Relaxed surfaces of Ta3NbB (Cmcm)

Miller indices refer to the conventional cell with roughly a = 3.3 Å, b = 28.7 Å, c = 3.2 Å. A slab's termination, or an adsorbate's site, needn't be the most stable one. Unless it was free, the lattice is the bulk crystal's, which may come from another functional.

A (010) slab (2 B, 2 Nb and 6 Ta atoms), relaxed in r2SCAN+rVV10:
10
Lattice="3.2152 0 0 0 3.2974 0 0 0 27.6365" pbc="T T F"
Ta 0.804 0 7.612
Ta 2.411 1.649 9.114
Ta 0.804 0 10.746
Nb 2.411 1.649 12.545
B 0.804 0 13.303
B 2.411 0 14.334
Nb 0.804 1.649 15.091
Ta 2.411 0 16.89
Ta 0.804 1.649 18.522
Ta 2.411 0 20.024

A (111) slab (10 B, 10 Nb and 30 Ta atoms), relaxed in r2SCAN+rVV10:
50
Lattice="4.6055 0 0 -1.1804 14.4643 0 0 0 25.1442" pbc="T T F"
B 4.028 0.51 7.631
Nb 1.716 1.197 7.647
Ta 4.077 2.937 7.702
Ta 1.81 4.617 7.885
Ta -0.473 6.269 7.981
Ta 1.83 7.969 8.104
Ta -0.503 9.651 8.246
Ta 1.767 11.294 8.274
B 1.746 13.808 8.433
Nb -0.562 13.08 8.534
B 1.779 0.286 9.802
Nb 4.089 1.058 9.879
Ta 1.801 2.792 9.952
Ta 4.124 4.447 10.085
Ta 1.834 6.12 10.203
Ta -0.472 7.796 10.317
Ta 1.825 9.477 10.434
Ta -0.487 11.129 10.568
Nb 1.805 12.874 10.734
B -0.5 13.645 10.818
B 4.149 0.096 12.066
Nb 1.848 0.872 12.131
Ta 4.157 2.63 12.278
Ta 1.852 4.265 12.395
Ta -0.446 5.933 12.517
Ta 1.859 7.616 12.627
Ta -0.439 9.284 12.749
Ta 1.862 10.918 12.866
Nb -0.434 12.677 13.014
B 1.869 13.452 13.078
B 0.732 14.368 14.326
Nb 4.213 0.674 14.41
Ta 1.9 2.42 14.576
Ta 4.194 4.072 14.711
Ta 1.885 5.752 14.827
Ta -0.42 7.429 14.941
Ta 1.895 9.102 15.059
Ta -0.388 10.756 15.192
Nb 1.93 12.491 15.265
B -0.366 13.262 15.342
Nb 1.975 0.469 16.61
B 3.093 14.205 16.711
Ta 4.252 2.254 16.87
Ta 1.916 3.897 16.898
Ta -0.417 5.579 17.04
Ta 1.886 7.279 17.163
Ta -0.397 8.932 17.259
Ta 1.942 10.611 17.442
Nb -0.303 12.352 17.497
B 1.991 13.038 17.513

A (101) slab (18 B, 18 Nb and 54 Ta atoms), relaxed in r2SCAN+rVV10:
90
Lattice="4.6055 0 0 0 28.8369 0 0 0 24.108" pbc="T T F"
Ta 1.713 17.406 7.482
Ta 3.978 19.098 7.529
Ta 1.649 20.774 7.509
Ta 3.952 22.482 7.509
Ta 1.675 24.157 7.529
Ta 4.016 25.85 7.482
B 1.758 14.98 7.618
Nb 4.071 15.665 7.57
Nb 1.768 27.591 7.57
B 4.06 28.275 7.618
B 0.563 0.526 8.531
B 2.866 13.893 8.531
Ta 0.541 3.038 8.579
Ta 2.843 11.38 8.579
Nb 2.869 1.249 8.687
Ta 2.812 4.675 8.718
Ta 0.491 6.359 8.707
Ta 2.793 8.059 8.707
Ta 0.51 9.744 8.718
Nb 0.567 13.17 8.687
Ta 3.983 17.453 9.732
Ta 1.662 19.114 9.732
Ta 3.953 20.79 9.726
Ta 1.65 22.465 9.726
Ta 3.965 24.141 9.732
Ta 1.681 25.802 9.732
B 4.003 14.941 9.795
Nb 1.694 15.717 9.805
Nb 3.997 27.539 9.805
B 1.7 28.314 9.795
B 2.807 0.49 10.916
Nb 0.504 1.265 10.902
Ta 2.796 3.009 10.889
Ta 0.488 4.662 10.887
Ta 2.786 6.354 10.902
Ta 0.484 8.064 10.902
Ta 2.791 9.756 10.887
Ta 0.493 11.409 10.889
Nb 2.807 13.153 10.902
B 0.504 13.928 10.916
B 1.625 14.94 12.054
Nb 3.928 15.728 12.054
Ta 1.625 17.493 12.054
Ta 3.928 19.126 12.054
Ta 1.625 20.791 12.054
Ta 3.928 22.464 12.054
Ta 1.625 24.13 12.054
Ta 3.928 25.762 12.054
Nb 1.625 27.527 12.054
B 3.928 28.315 12.054
B 0.443 0.49 13.192
Nb 2.747 1.265 13.206
Ta 0.455 3.009 13.219
Ta 2.762 4.662 13.221
Ta 0.464 6.354 13.206
Ta 2.767 8.064 13.206
Ta 0.46 9.756 13.221
Ta 2.758 11.409 13.219
Nb 0.444 13.153 13.206
B 2.746 13.928 13.192
B 3.853 14.941 14.313
Nb 1.557 15.717 14.303
Nb 3.859 27.539 14.303
B 1.551 28.314 14.313
Ta 3.873 17.453 14.376
Ta 1.589 19.114 14.376
Ta 3.903 20.79 14.382
Ta 1.601 22.465 14.382
Ta 3.891 24.141 14.376
Ta 1.57 25.802 14.376
Nb 0.381 1.249 15.421
Ta 0.438 4.675 15.39
Ta 2.76 6.359 15.401
Ta 0.457 8.059 15.401
Ta 2.741 9.744 15.39
Nb 2.684 13.17 15.421
Ta 2.71 3.038 15.529
Ta 0.407 11.38 15.529
B 2.688 0.526 15.577
B 0.385 13.893 15.577
B 1.493 14.98 16.49
Nb 3.785 15.665 16.538
Nb 1.483 27.591 16.538
B 3.796 28.275 16.49
Ta 1.537 17.406 16.626
Ta 3.878 19.098 16.579
Ta 1.602 20.774 16.599
Ta 3.904 22.482 16.599
Ta 1.575 24.157 16.579
Ta 3.84 25.85 16.626

A (190) slab (10 B, 10 Nb and 30 Ta atoms), relaxed in r2SCAN+rVV10:
50
Lattice="3.2152 0 0 0 20.6899 0 0 0 24.8305" pbc="T T F"
B 2.411 0.949 7.664
Nb 2.411 19.141 7.749
Ta 2.411 14.446 7.837
Ta 0.804 16.735 7.762
Ta 2.411 5.111 7.941
Ta 2.411 9.756 7.925
Ta 0.804 12.087 7.876
Ta 0.804 7.385 7.964
B 0.804 0.251 8.066
Nb 0.804 2.674 8.087
B 2.411 3.335 9.758
Nb 2.411 0.898 9.955
Ta 2.411 16.82 10.041
Ta 0.804 19.162 9.98
Ta 2.411 12.115 10.139
Ta 0.804 14.474 10.108
Ta 2.411 7.432 10.223
Ta 0.804 9.765 10.193
Nb 0.804 5.041 10.327
B 0.804 2.615 10.473
B 2.411 5.682 12.049
Nb 2.411 3.261 12.196
Ta 0.804 0.851 12.327
Ta 2.411 19.202 12.346
Ta 2.411 14.487 12.436
Ta 0.804 16.85 12.395
Ta 2.411 9.796 12.504
Ta 0.804 12.135 12.484
Nb 0.804 7.386 12.634
B 0.804 4.966 12.782
B 2.411 8.032 14.358
Nb 2.411 5.606 14.503
Ta 2.411 0.882 14.638
Ta 0.804 3.215 14.607
Ta 2.411 16.863 14.723
Ta 0.804 19.222 14.692
Ta 0.804 14.517 14.79
Nb 0.804 9.75 14.875
Ta 2.411 12.175 14.85
B 0.804 7.312 15.072
Nb 2.411 7.973 16.743
B 2.411 10.396 16.764
Ta 0.804 0.891 16.906
Ta 2.411 3.262 16.866
Ta 0.804 5.536 16.89
Ta 0.804 16.891 16.993
Ta 2.411 19.25 16.955
Nb 0.804 12.196 17.081
Ta 2.411 14.602 17.069
B 0.804 9.699 17.167

A (001) slab (8 B, 8 Nb and 24 Ta atoms), relaxed in r2SCAN+rVV10:
40
Lattice="3.2974 0 0 1.6487 14.4185 0 0 0 26.1531" pbc="T T F"
Ta 1.649 4.652 7.537
Ta 1.649 8.041 7.538
Nb 1.649 1.184 7.595
Ta 1.649 11.437 7.571
B 1.649 13.982 7.687
Ta 3.297 6.351 8.935
Ta 3.297 9.744 8.946
Ta 3.297 3.017 8.999
Nb 3.297 13.13 9.079
B 3.297 0.517 9.18
Ta 1.649 4.704 10.6
Ta 1.649 8.049 10.573
Ta 1.649 11.328 10.639
Nb 1.649 1.305 10.693
B 1.649 13.92 10.73
B 3.297 0.509 12.299
Ta 3.297 3.079 12.282
Ta 3.297 6.382 12.269
Ta 3.297 9.69 12.282
Nb 3.297 13.125 12.277
Nb 1.649 1.293 13.876
Ta 1.649 4.729 13.871
Ta 1.649 8.037 13.884
Ta 1.649 11.34 13.871
B 1.649 13.91 13.854
B 3.297 0.498 15.423
Ta 3.297 3.091 15.514
Nb 3.297 13.114 15.46
Ta 3.297 6.369 15.58
Ta 3.297 9.714 15.553
B 1.649 13.901 16.973
Nb 1.649 1.288 17.074
Ta 1.649 4.674 17.207
Ta 1.649 8.067 17.219
Ta 1.649 11.401 17.154
B 3.297 0.436 18.466
Ta 3.297 2.981 18.582
Ta 3.297 6.378 18.615
Ta 3.297 9.766 18.616
Nb 3.297 13.234 18.559

A (061) slab (8 B, 8 Nb and 24 Ta atoms), relaxed in r2SCAN+rVV10:
40
Lattice="3.2974 0 0 1.6487 17.3473 0 0 0 25.6753" pbc="T T F"
Nb 3.297 10.49 7.68
Ta 1.649 8.217 7.82
Ta 3.297 5.974 8.256
B 1.649 11.809 8.626
Ta 1.649 3.693 8.671
Ta 3.297 1.419 9.089
B 1.649 10.181 9.348
Ta 3.297 16.501 9.455
Ta 1.649 14.162 9.785
Nb 3.297 8.698 10.168
Nb 3.297 11.764 10.253
Ta 1.649 6.364 10.452
Ta 3.297 4.101 10.871
B 1.649 10.182 11.185
Ta 1.649 1.805 11.307
Ta 1.649 16.845 11.681
B 1.649 8.437 11.917
Ta 3.297 14.565 12.055
Ta 1.649 12.311 12.56
Nb 3.297 6.884 12.765
Nb 3.297 9.934 12.91
Ta 1.649 4.506 13.115
Ta 3.297 2.253 13.62
B 1.649 8.38 13.758
Ta 3.297 17.32 13.994
Ta 1.649 15.013 14.369
B 1.649 6.636 14.49
Ta 3.297 12.717 14.804
Ta 1.649 10.453 15.224
Nb 3.297 5.053 15.422
Nb 3.297 8.119 15.507
Ta 1.649 2.656 15.89
Ta 3.297 0.317 16.22
B 1.649 6.637 16.327
Ta 3.297 15.398 16.586
B 1.649 5.009 17.05
Ta 1.649 13.124 17.004
Ta 3.297 10.843 17.419
Ta 1.649 8.601 17.855
Nb 3.297 6.327 17.995

A (131) slab (10 B, 10 Nb and 30 Ta atoms), relaxed in r2SCAN+rVV10:
50
Lattice="4.6055 0 0 1.0641 14.8262 0 0 0 25.7017" pbc="T T F"
Ta 1.952 6.754 7.69
Ta 4.222 8.39 7.926
B 2.958 13.623 8.125
Ta 1.886 9.875 8.201
Nb 5.259 14.302 8.258
Ta 1.944 1.179 8.541
Nb 4.163 11.615 8.731
B 1.862 12.34 8.733
Ta 4.276 2.787 8.961
Ta 1.975 4.405 9.313
Ta 4.261 6.094 9.543
Ta 1.947 7.744 10.1
B 5.322 13.058 10.242
Nb 3.03 13.808 10.432
Ta 4.239 9.355 10.462
Ta 4.274 0.683 10.784
Nb 1.924 11.057 10.862
Ta 1.986 2.301 11.149
B 4.223 11.81 11.072
Ta 4.293 3.933 11.502
Ta 1.991 5.536 11.902
Ta 4.288 7.149 12.285
B 3.085 12.506 12.439
Nb 5.391 13.265 12.629
Ta 1.981 8.773 12.664
Ta 2.026 0.156 13.038
Nb 4.286 10.49 13.073
B 1.986 11.249 13.263
Ta 4.324 1.779 13.417
Ta 2.016 3.392 13.8
Ta 4.319 4.996 14.2
Ta 2.02 6.628 14.553
B 5.453 11.945 14.63
Nb 3.147 12.698 14.84
Ta 4.339 8.245 14.918
Ta 5.437 14.4 15.24
Nb 2.04 9.947 15.269
B 4.354 10.696 15.46
Ta 2.06 1.185 15.602
Ta 4.352 2.834 16.159
Ta 2.032 4.523 16.389
Ta 4.336 6.141 16.74
B 3.208 11.415 16.969
Nb 0.908 12.14 16.971
Ta 2.063 7.75 17.161
Nb 4.417 9.453 17.444
Ta 3.185 13.88 17.501
B 2.113 10.132 17.577
Ta 4.39 0.539 17.776
Ta 2.055 2.174 18.011

A (170) slab (8 B, 8 Nb and 24 Ta atoms), relaxed in r2SCAN+rVV10 with the first 16 atoms held:
40
Lattice="3.2152 0 0 0 18.4685 0 0 0 25.0311" pbc="T T F"
Ta 2.411 17.335 10.705
Ta 0.804 1.21 10.941
Ta 2.411 3.545 11.184
Ta 0.804 5.861 11.442
Nb 2.411 8.274 11.623
B 2.411 10.705 11.789
B 0.804 9.901 12.432
Nb 0.804 12.331 12.599
Ta 2.411 14.745 12.779
Ta 0.804 17.06 13.037
Ta 2.411 0.927 13.28
Ta 0.804 3.271 13.516
Ta 2.411 5.606 13.758
Ta 0.804 7.922 14.017
Nb 2.411 10.335 14.197
B 2.411 12.765 14.363
Nb 0.804 8.306 7.596
Ta 2.411 10.548 7.676
Ta 0.804 12.887 7.964
Ta 2.411 15.236 8.207
Ta 0.804 17.554 8.45
Ta 2.411 1.435 8.692
Ta 0.804 3.728 8.898
Nb 2.411 6.234 9.115
B 2.411 8.652 9.256
B 0.804 7.842 9.875
Nb 0.804 10.266 10.036
Ta 2.411 12.663 10.205
Ta 0.804 14.981 10.464
B 0.804 11.964 14.993
Nb 0.804 14.444 15.12
Ta 2.411 16.911 15.347
Ta 0.804 0.747 15.549
Ta 2.411 3.063 15.778
Ta 0.804 5.352 16.014
Ta 2.411 7.688 16.26
Ta 0.804 9.93 16.532
Nb 2.411 12.339 16.746
B 2.411 14.599 16.852
B 0.804 13.959 17.304

A (021) slab (8 B, 8 Nb and 24 Ta atoms), relaxed in r2SCAN+rVV10:
40
Lattice="3.2974 0 0 1.6487 14.7726 0 0 0 27.211" pbc="T T F"
Ta 1.649 10.048 7.556
Ta 3.297 4.764 8.102
B 1.649 12.415 8.262
Nb 3.297 14.013 8.516
Ta 3.297 8.075 8.561
Ta 1.649 2.716 9.055
Nb 3.297 11.243 9.431
Ta 1.649 5.975 9.803
B 1.649 13.017 9.92
Ta 3.297 0.734 10.268
Ta 1.649 9.176 10.55
Ta 3.297 3.959 10.999
B 1.649 11.67 11.204
Nb 3.297 13.43 11.567
Ta 3.297 7.204 11.791
Ta 1.649 1.978 12.236
Nb 3.297 10.545 12.538
Ta 1.649 5.23 13.036
B 1.649 12.297 12.961
Ta 3.297 0.025 13.499
Ta 1.649 8.45 13.712
Ta 3.297 3.245 14.175
B 1.649 10.95 14.25
Nb 3.297 12.702 14.673
Ta 3.297 6.497 14.975
Ta 1.649 1.271 15.42
Nb 3.297 9.818 15.644
B 1.649 11.577 16.007
Ta 1.649 4.515 16.212
Ta 1.649 14.071 16.661
Ta 1.649 7.741 16.943
B 1.649 10.231 17.291
Ta 3.297 2.5 17.408
Nb 3.297 12.005 17.78
Ta 3.297 5.759 18.156
Ta 1.649 0.4 18.65
Nb 3.297 9.234 18.695
B 1.649 10.832 18.949
Ta 1.649 3.71 19.109
Ta 1.649 13.199 19.655

A (041) slab (8 B, 8 Nb and 24 Ta atoms), relaxed in r2SCAN+rVV10:
40
Lattice="3.2974 0 0 1.6487 15.7874 0 0 0 26.2191" pbc="T T F"
Nb 3.297 11.793 7.687
Ta 3.297 4.255 7.823
Ta 1.649 9.583 8.147
Ta 1.649 2.114 8.395
B 1.649 13.232 8.42
Ta 3.297 7.417 8.906
Ta 1.649 15.69 9.158
B 1.649 11.733 9.381
Ta 1.649 5.14 9.716
Nb 3.297 13.434 10.038
Nb 3.297 10.39 10.419
Ta 3.297 2.898 10.514
Ta 1.649 8.135 11.062
B 1.649 12.02 11.198
Ta 1.649 0.717 11.326
Ta 3.297 5.96 11.88
B 1.649 10.427 12.195
Ta 1.649 14.364 12.208
Ta 1.649 3.75 12.731
Nb 3.297 12.067 12.944
Nb 3.297 9.031 13.275
Ta 3.297 1.561 13.488
Ta 1.649 6.734 14.011
B 1.649 10.671 14.024
Ta 3.297 15.138 14.339
Ta 3.297 4.594 14.893
B 1.649 9.079 15.021
Ta 1.649 12.963 15.157
Ta 1.649 2.413 15.705
Nb 3.297 10.708 15.8
Nb 3.297 7.664 16.181
Ta 3.297 0.171 16.503
B 1.649 9.365 16.838
Ta 1.649 5.409 17.061
Ta 3.297 13.681 17.313
Ta 3.297 3.197 17.824
B 1.649 7.866 17.799
Ta 1.649 11.515 18.073
Ta 1.649 1.056 18.396
Nb 3.297 9.305 18.532

A (151) slab (10 B, 10 Nb and 30 Ta atoms), relaxed in r2SCAN+rVV10:
50
Lattice="4.6055 0 0 -1.2968 15.5246 0 0 0 25.3149" pbc="T T F"
Ta 4.294 1.721 7.765
Ta 1.876 8.683 8.036
Ta 1.997 3.263 8.147
B 2.931 12.41 8.233
Nb 0.649 13.061 8.443
Nb -0.44 10.402 8.537
Ta -0.309 4.676 8.67
B 1.865 11.04 8.68
Ta 2.991 14.668 8.978
Ta 1.967 6.206 9.346
Ta 2.003 0.754 9.467
Ta -0.359 7.814 9.719
Ta 4.314 2.304 10.29
B 0.708 11.553 10.275
Nb 1.916 9.468 10.571
Nb 3.017 12.253 10.563
Ta 2.004 3.859 10.851
B -0.378 10.173 10.868
Ta 0.719 13.904 11.112
Ta -0.301 5.451 11.409
Ta 3.03 15.394 11.752
Ta 1.991 6.946 12.019
Ta 2.027 1.414 12.35
B 3.091 10.662 12.346
Nb -0.314 8.565 12.655
Nb 0.779 11.39 12.66
Ta 4.341 3.016 12.965
B 1.98 9.293 12.969
Ta 3.079 13.009 13.296
Ta 2.041 4.562 13.563
Ta 0.766 14.505 13.906
Ta -0.254 6.052 14.203
B 0.843 9.783 14.447
Ta 4.364 0.572 14.464
Nb 3.155 10.488 14.744
Nb 2.054 7.702 14.752
Ta 2.053 2.127 15.025
B -0.243 8.402 15.04
Ta 0.824 12.142 15.596
Ta -0.241 3.677 15.848
Ta 3.104 13.749 15.969
Ta 2.08 5.287 16.337
B 3.206 8.915 16.635
Ta 0.774 15.279 16.645
Nb 0.905 9.554 16.778
Nb -0.184 6.895 16.872
B 2.14 7.546 17.082
Ta 4.371 1.168 17.168
Ta 3.195 11.272 17.279
Ta 2.074 2.71 17.55

A (150) slab (8 B, 8 Nb and 24 Ta atoms), relaxed in r2SCAN+rVV10 with the first 16 atoms held:
40
Lattice="3.2152 0 0 0 16.6087 0 0 0 27.0676" pbc="T T F"
Ta 2.411 0.376 11.528
B 2.411 10.267 11.571
Ta 0.804 2.655 12.125
B 0.804 9.373 12.082
Nb 0.804 11.748 12.623
Ta 2.411 4.924 12.726
Ta 2.411 14.104 13.175
Ta 0.804 7.172 13.34
Ta 0.804 16.352 13.789
Nb 2.411 9.528 13.892
Ta 2.411 2.013 14.391
B 2.411 11.904 14.433
B 0.804 11.009 14.945
Ta 0.804 4.291 14.987
Nb 0.804 13.385 15.486
Ta 2.411 6.561 15.589
Ta 2.411 11.026 7.611
Ta 0.804 13.104 8.131
Ta 2.411 15.353 8.75
B 2.411 8.663 8.912
Ta 0.804 0.951 9.326
B 0.804 7.94 9.302
Nb 0.804 10.193 9.741
Ta 2.411 3.194 9.899
Ta 2.411 12.499 10.349
Ta 0.804 5.413 10.464
Nb 2.411 7.844 11.025
Ta 0.804 14.731 10.959
Ta 2.411 15.759 16.112
Ta 0.804 8.82 16.204
Ta 0.804 1.453 16.669
Nb 2.411 11.16 16.735
Ta 2.411 3.745 17.214
B 2.411 13.51 17.238
B 0.804 12.621 17.745
Ta 0.804 5.983 17.786
Nb 0.804 14.926 18.218
Ta 2.411 8.255 18.388
Ta 0.804 10.528 19.026
Nb 2.411 12.752 19.426
